Relaxed structures: Pm-3m RuAl(110) on P63/mmc V2AlC(10-10)

3 cells of RuAl(110) on 1 of V2AlC(10-10), with [001] along [1-210]; the film is strained by +3.6% and −3.3% in the plane and +0.6% along its normal. The learned potential PET-MAD placed the film on the substrate, for up to three pairs of terminations. DFT then relaxed up to 6 Å on each side of the interface, with the rest of the substrate held and the rest of the film rigid, and the same atoms of each slab alone.

The interface (28 Al, 10 C, 18 Ru and 20 V atoms), relaxed in r2SCAN+rVV10:
76
Lattice="2.8797 0 0 0 13.0966 0 0 0 38.4" pbc="T T F"
Al 0.002 9.816 6.859
V 1.446 7.647 7.672
V 1.446 11.99 7.673
C 0.004 0.123 8.185
C 0.003 6.417 8.187
V 1.443 1.114 9.124
V 1.443 5.427 9.128
Al 1.44 9.821 9.188
Al 0.003 3.272 9.927
V 0.002 7.655 9.936
V 0.003 11.988 9.938
C 1.441 0.045 10.775
C 1.441 6.504 10.775
V 0 1.147 11.619
V 0.001 5.403 11.618
Al 0 9.82 11.609
Al 1.441 3.274 12.415
V 1.44 7.665 12.403
V 1.441 11.982 12.402
C 0 0 13.248
C 0 6.548 13.248
V 1.44 1.115 14.098
V 1.44 5.434 14.098
Al 1.44 9.823 14.106
Al 0 3.275 14.868
V 0 7.683 14.89
V 0 11.963 14.889
C 1.44 6.574 15.741
C 1.44 13.072 15.74
V 0 1.095 16.58
V 0 5.454 16.581
Al 0 9.823 16.615
Al 1.44 3.274 17.244
V 1.44 7.679 17.391
V 1.44 11.967 17.389
C 0 6.698 18.283
C 0 12.948 18.283
V 1.44 1.033 19.012
V 1.44 5.515 19.013
Al 0 3.274 19.462
Ru 0 1.174 21.178
Ru 0 5.373 21.178
Al 1.44 7.591 21.212
Ru 2.879 9.821 21.235
Al 1.44 12.052 21.211
Al 1.44 3.273 21.615
Ru 0 7.635 23.329
Ru 0 12.008 23.328
Al 1.44 1.064 23.381
Al 1.44 5.483 23.381
Al 1.44 9.822 23.358
Ru 0 3.273 23.565
Ru 0 1.062 25.5
Ru 0 5.484 25.5
Al 1.44 7.655 25.47
Ru 0 9.822 25.488
Al 1.44 11.988 25.47
Al 1.44 3.273 25.601
Al 1.44 1.091 27.615
Ru 0 3.274 27.63
Al 1.44 5.456 27.615
Ru 0 7.639 27.63
Al 1.44 9.822 27.615
Ru 0 12.005 27.63
Ru 0 1.088 29.713
Al 1.441 3.271 29.736
Ru 0 5.454 29.713
Al 1.441 7.636 29.736
Ru 0 9.819 29.713
Al 1.441 12.002 29.736
Al 1.441 1.088 31.817
Ru 0.002 3.271 31.815
Al 1.441 5.454 31.817
Ru 0.002 7.636 31.815
Al 1.441 9.819 31.817
Ru 0.002 12.002 31.815

The slab of P63/mmc V2AlC(10-10) alone (10 Al, 10 C and 20 V atoms), relaxed in r2SCAN+rVV10:
40
Lattice="2.8797 0 0 0 13.0966 0 0 0 25.92" pbc="T T F"
Al 0.002 9.816 6.575
V 1.446 7.647 7.388
V 1.446 11.99 7.389
C 0.004 0.123 7.901
C 0.003 6.417 7.902
V 1.443 1.114 8.84
V 1.443 5.427 8.844
Al 1.44 9.821 8.904
Al 0.003 3.272 9.643
V 0.002 7.655 9.652
V 0.003 11.988 9.654
C 1.441 0.045 10.491
C 1.441 6.504 10.491
V 0 1.147 11.335
V 0.001 5.403 11.334
Al 0 9.82 11.325
Al 1.441 3.274 12.13
V 1.44 7.665 12.119
V 1.441 11.982 12.118
C 0 0 12.963
C 0 6.548 12.963
V 1.44 1.112 13.818
V 1.44 5.436 13.818
Al 1.44 9.823 13.822
Al 0 3.274 14.612
V 0 7.683 14.617
V 0 11.962 14.617
C 1.44 6.582 15.456
C 1.44 13.063 15.456
V 0 1.102 16.282
V 0 5.446 16.282
Al 0.001 9.822 16.371
Al 1.44 3.274 17.02
V 1.44 7.631 17.133
V 1.44 12.014 17.133
C 0.001 6.637 18.075
C 0.001 13.008 18.075
V 1.44 1.159 18.592
V 1.441 5.39 18.593
Al 0.001 3.274 19.49

The strained slab of Pm-3m RuAl(110) alone (18 Al and 18 Ru atoms), relaxed in r2SCAN+rVV10:
36
Lattice="2.8797 0 0 0 13.0966 0 0 0 24" pbc="T T F"
Al 1.441 3.275 6.702
Al 1.441 7.64 6.702
Al 1.441 12.006 6.702
Ru 0.001 1.092 6.752
Ru 0.001 5.457 6.752
Ru 0.001 9.823 6.752
Al 1.441 1.09 8.846
Ru 0.001 3.273 8.823
Al 1.441 5.455 8.846
Ru 0.001 7.638 8.823
Al 1.441 9.821 8.846
Ru 0.001 12.004 8.823
Ru 0.001 1.091 10.94
Al 1.441 3.273 10.931
Ru 0.001 5.456 10.94
Al 1.441 7.639 10.931
Ru 0.001 9.822 10.94
Al 1.441 12.004 10.931
Al 1.441 1.091 13.046
Al 1.441 5.456 13.046
Al 1.441 9.822 13.046
Ru 0.001 3.274 13.061
Ru 0.001 7.64 13.061
Ru 0.001 12.005 13.061
Ru 0.001 1.088 15.144
Ru 0.001 5.454 15.144
Ru 0.001 9.819 15.144
Al 1.442 3.271 15.167
Al 1.442 7.636 15.167
Al 1.442 12.002 15.167
Al 1.442 1.088 17.248
Ru 0.003 3.271 17.247
Al 1.442 5.454 17.248
Ru 0.003 7.637 17.247
Al 1.442 9.819 17.248
Ru 0.003 12.002 17.247
